Relaxed structures from a DFT study of vanadium (V, which isn't a vacancy) on In's site in In2O3 (Ia-3)

They can include metastable forms and reference structures, such as a clean host or a free molecule. Learned potentials proposed many of the starting structures, and made any amorphous part.

A periodic cell (In63O96V, charge +1, net moment 1 μB), relaxed in HSE06:
160
Lattice="0 -10.157 -10.157 0 -10.157 10.157 -10.157 0 10.157" pbc="T T T"
In -2.197 -10.161 -7.617
O -0.975 -11.575 -6.424
O -1.432 -8.811 -6.051
In -2.544 -12.352 -5.08
In -0.005 -10.157 -5.076
O -1.42 -13.889 -4.106
O -3.721 -8.811 -4.107
O -4.128 -11.574 -3.732
O -1.36 -11.125 -3.658
O -0.964 -6.49 -3.74
In -0.002 -12.698 -2.883
In -2.195 -15.236 -2.541
In -2.901 -10.157 -2.54
In -2.195 -5.078 -2.538
In -0.003 -17.788 -2.243
In -5.091 -12.697 -2.202
In -0.002 -7.617 -2.197
O -6.56 -11.045 -1.516
O -3.732 -14.261 -1.422
O -1.36 -9.189 -1.422
O -0.964 -13.824 -1.34
O -4.128 -8.74 -1.348
O -0.971 -3.655 -1.329
O -1.41 -16.59 -0.984
O -3.721 -11.503 -0.972
O -1.42 -6.425 -0.974
In 0 -15.255 0.002
In -5.076 -15.231 0.001
In -2.545 -13.041 -0.002
In -7.646 -12.336 -0.016
In -0.005 -10.157 -0.004
In -5.109 -10.141 -0.013
In -2.544 -7.962 0.001
In -0.004 -5.083 0.007
In -2.547 -2.887 0.005
In -0.007 -0.029 -0.022
O -3.655 -16.578 0.973
O -1.432 -11.503 0.972
O -6.524 -8.814 0.964
O -3.658 -6.422 0.968
O -1.425 -1.348 0.967
O -0.941 -18.905 1.321
O -4.11 -13.811 1.342
O -6.064 -11.57 1.306
O -0.975 -8.739 1.344
O -4.111 -3.656 1.344
O -1.339 -14.268 1.422
O -8.824 -11.112 1.407
O -3.748 -9.187 1.413
O -6.418 -6.053 1.415
O -1.346 -4.109 1.424
In -5.079 -7.616 2.195
In -0.006 -2.543 2.197
In -2.882 -15.236 2.539
In -7.283 -10.158 2.542
In -2.197 -10.153 2.537
In -2.885 -5.079 2.539
In -5.081 -12.694 2.871
In -10.155 -7.618 2.882
In -0.006 -7.615 2.88
In -5.079 -2.542 2.883
O -4.11 -16.661 3.735
O -1.339 -16.204 3.656
O -6.421 -14.268 3.659
O -9.184 -13.816 3.734
O -3.727 -11.133 3.652
O -8.817 -9.182 3.663
O -6.051 -8.74 3.729
O -4.111 -6.501 3.733
O -1.346 -6.048 3.653
O -6.418 -4.105 3.662
O -3.748 -0.971 3.664
O -0.941 -11.567 3.756
O -3.655 -13.894 4.104
O -6.494 -11.505 4.094
O -1.425 -8.809 4.11
O -8.737 -6.406 4.104
O -3.658 -3.736 4.109
In -2.545 -17.431 5.079
In -5.076 -15.241 5.076
In 0 -15.216 5.075
In -7.616 -13.045 5.079
In -2.53 -12.359 5.072
In -5.072 -10.158 5.075
In -0.007 -10.129 5.099
In -7.62 -7.96 5.079
In -2.547 -7.271 5.072
In -5.078 -5.086 5.075
In -0.004 -5.075 5.071
In -7.59 -2.866 5.105
In -5.109 -0.016 5.09
O -8.74 -11.508 6.047
O -6.493 -16.621 6.056
O -1.41 -13.881 6.062
O -3.649 -8.82 6.053
O -6.509 -6.419 6.054
O -6.048 -13.828 6.42
O -4.086 -11.58 6.419
O -9.187 -8.74 6.423
O -0.971 -6.503 6.406
O -6.042 -3.668 6.424
O -3.732 -16.21 6.499
O -8.813 -14.28 6.508
O -1.298 -11.135 6.504
O -6.417 -9.187 6.497
O -3.736 -6.054 6.5
O -8.81 -4.023 6.503
O -6.559 -19.427 6.593
In -5.091 -17.775 7.28
In -0.003 -12.683 7.32
In -5.077 -7.618 7.277
In -7.274 -15.246 7.615
In -7.961 -10.157 7.617
In -2.872 -10.157 7.617
In -7.274 -5.069 7.619
In -5.077 -12.696 7.957
O -8.81 -16.292 8.731
O -3.736 -14.261 8.735
O -6.417 -11.127 8.737
O -1.298 -9.179 8.73
O -8.813 -6.034 8.726
O -6.042 -16.646 8.811
O -9.188 -11.575 8.811
O -4.086 -8.734 8.815
O -6.048 -6.486 8.814
O -9.173 -1.365 8.78
O -8.513 -19.146 8.958
O -6.509 -13.896 9.181
O -3.649 -11.495 9.181
O -8.74 -8.806 9.187
O -6.493 -3.693 9.178
In -7.591 -17.448 10.129
In -5.078 -15.228 10.16
In -7.62 -12.355 10.155
In -5.072 -10.157 10.159
In -2.53 -7.956 10.162
In -7.616 -7.27 10.155
O -8.737 -13.909 11.131
O -6.494 -8.809 11.14
O -8.741 -3.726 11.122
O -9.167 -16.694 11.476
O -6.051 -11.574 11.505
O -9.184 -6.499 11.5
O -8.817 -11.133 11.571
O -3.727 -9.182 11.582
O -6.421 -6.046 11.576
In -10.155 -12.697 12.352
In -5.081 -7.62 12.363
In -7.951 -15.236 12.696
In -7.283 -10.157 12.692
In -7.961 -5.079 12.696
O -8.824 -9.203 13.827
O -9.167 -13.778 13.916
O -6.064 -8.745 13.928
O -6.524 -11.501 14.27
O -8.741 -6.432 14.269
In -7.646 -7.979 15.251
O -8.513 -11.325 16.433
O -9.173 -8.792 16.611
V -7.918 -10.157 17.774
